Relaxed surfaces of CoNi5Fe2 (I4/mmm)

Miller indices refer to the conventional cell with roughly a = 5.0 Å, c = 7.1 Å. A slab's termination, or an adsorbate's site, needn't be the most stable one. Unless it was free, the lattice is the bulk crystal's, which may come from another functional.

A (101) slab (3 Co, 6 Fe and 15 Ni atoms, net moment 33.8 μB), relaxed in r2SCAN with the first 8 atoms held:
24
Lattice="4.9481 0 0 -2.474 4.3293 0 0 0 24.2913" pbc="T T F"
Ni 1.237 0.751 11.131
Ni 3.711 0.751 11.131
Ni 0 2.915 11.131
Fe 2.474 2.915 11.131
Fe 0 1.502 13.161
Co 2.474 1.502 13.161
Ni -1.237 3.666 13.161
Ni 1.237 3.666 13.161
Fe 0 1.417 7.112
Ni 2.474 1.409 7.123
Ni -1.231 3.584 7.107
Ni 1.231 3.584 7.107
Co 0 0.007 9.087
Ni -1.235 2.163 9.109
Ni 1.235 2.163 9.109
Fe 0 4.328 9.079
Ni 0 0.085 15.187
Fe 2.474 0.086 15.214
Ni -1.238 2.257 15.186
Ni 1.238 2.257 15.186
Ni 1.24 0.825 17.171
Ni 3.708 0.825 17.171
Co 0 2.995 17.193
Fe 2.474 2.994 17.188

A (001) slab (3 Co, 6 Fe and 15 Ni atoms, net moment 34.6 μB), relaxed in r2SCAN with the first 8 atoms held:
24
Lattice="4.9481 0 0 0 4.9481 0 0 0 23.0217" pbc="T T F"
Ni 0 0 10.623
Fe 2.474 0 10.623
Fe 0 2.474 10.623
Co 2.474 2.474 10.623
Ni 1.237 1.237 12.399
Ni 3.711 1.237 12.399
Ni 1.237 3.711 12.399
Ni 3.711 3.711 12.399
Fe 2.474 0 7.046
Fe 0 2.474 7.046
Co 0 0 7.125
Ni 2.474 2.474 7.174
Ni 1.233 1.233 8.842
Ni 3.715 1.233 8.842
Ni 1.233 3.715 8.842
Ni 3.715 3.715 8.842
Co 0 0 14.193
Fe 2.474 0 14.199
Fe 0 2.474 14.199
Ni 2.474 2.474 14.18
Ni 1.228 1.228 15.872
Ni 3.72 1.228 15.872
Ni 1.228 3.72 15.872
Ni 3.72 3.72 15.872

A (110) slab (3 Co, 6 Fe and 15 Ni atoms, net moment 34.6 μB), relaxed in r2SCAN with the first 8 atoms held:
24
Lattice="4.9863 0 0 -0.0762 4.9857 0 0 0 22.8871" pbc="T T F"
Co 0 0 10.569
Ni 2.493 0 10.569
Ni -0.038 2.493 10.569
Ni 2.455 2.493 10.569
Fe 1.228 1.246 12.318
Ni 3.721 1.246 12.318
Ni 1.189 3.739 12.318
Fe 3.683 3.739 12.318
Ni 0 0 7.134
Ni 2.493 0 7.131
Ni -0.038 2.493 7.131
Co 2.455 2.493 7.054
Fe 1.204 1.223 8.814
Ni 3.701 1.266 8.808
Ni 1.209 3.72 8.808
Fe 3.706 3.763 8.814
Ni 0 0 14.071
Ni 2.493 0 14.067
Ni -0.038 2.493 14.067
Co 2.455 2.493 14.094
Ni 3.758 1.21 15.745
Ni 1.152 3.776 15.745
Fe 1.293 1.313 15.805
Fe 3.617 3.673 15.805

A (112) slab (5 Co, 10 Fe and 25 Ni atoms, net moment 58.2 μB), relaxed in r2SCAN with the first 16 atoms held:
40
Lattice="4.9863 0 0 0 6.9977 0 0 0 25.3579" pbc="T T F"
Ni 1.266 1.749 10.809
Fe 3.759 1.749 10.809
Ni 1.266 5.248 10.809
Fe 3.759 5.248 10.809
Ni 0.038 0 12.056
Ni 2.531 0 12.056
Ni 0.038 3.499 12.056
Co 2.531 3.499 12.056
Fe 1.304 1.749 13.302
Ni 3.797 1.749 13.302
Fe 1.304 5.248 13.302
Ni 3.797 5.248 13.302
Co 0.076 0 14.549
Ni 2.569 0 14.549
Ni 0.076 3.499 14.549
Ni 2.569 3.499 14.549
Co 2.466 3.499 7.132
Ni 2.453 0 7.184
Ni 4.948 0 7.173
Ni 4.974 3.499 7.18
Ni 3.718 1.742 8.303
Fe 1.232 1.76 8.285
Fe 1.232 5.237 8.285
Ni 3.718 5.255 8.303
Co 0 0 9.571
Ni 2.492 0 9.577
Ni 2.496 3.499 9.566
Ni 4.978 3.499 9.575
Ni 1.342 1.748 15.797
Fe 3.836 1.737 15.777
Ni 1.342 5.249 15.797
Fe 3.836 5.26 15.777
Ni 0.116 0 17.093
Ni 2.593 0 17.101
Ni 0.12 3.499 17.064
Co 2.601 3.499 17.083
Fe 1.366 1.778 18.185
Ni 3.849 1.759 18.167
Fe 1.366 5.22 18.185
Ni 3.849 5.239 18.167
